Relaxed crystal structures

Ag3Cu3P2S8 (P1), relaxed in HSE06:
{"group": "P1", "cell": {"a": 6.296, "b": 6.427, "c": 7.757, "alpha": 89.68, "beta": 89.71, "gamma": 89.66}, "sites": [["Ag", "1a", 0, 0, 0], ["Ag", "1a", 0.0087, 0.4682, 0.7396], ["Ag", "1a", 0.4884, 0.2901, 0.4923], ["Cu", "1a", 0.0069, 0.4776, 0.2477], ["Cu", "1a", 0.4918, 0.853, 0.7517], ["Cu", "1a", 0.4985, 0.838, 0.2451], ["P", "1a", 0.4965, 0.3427, 0.0018], ["P", "1a", 0.9853, 0.9666, 0.4918], ["S", "1a", 0.3132, 0.9299, 0.4963], ["S", "1a", 0.3705, 0.4935, 0.2147], ["S", "1a", 0.4018, 0.0332, 1.0007], ["S", "1a", 0.4025, 0.4933, 0.7799], ["S", "1a", 0.8204, 0.3586, 0.013], ["S", "1a", 0.86, 0.8405, 0.7134], ["S", "1a", 0.8673, 0.8117, 0.2797], ["S", "1a", 0.8942, 0.2726, 0.477]]}
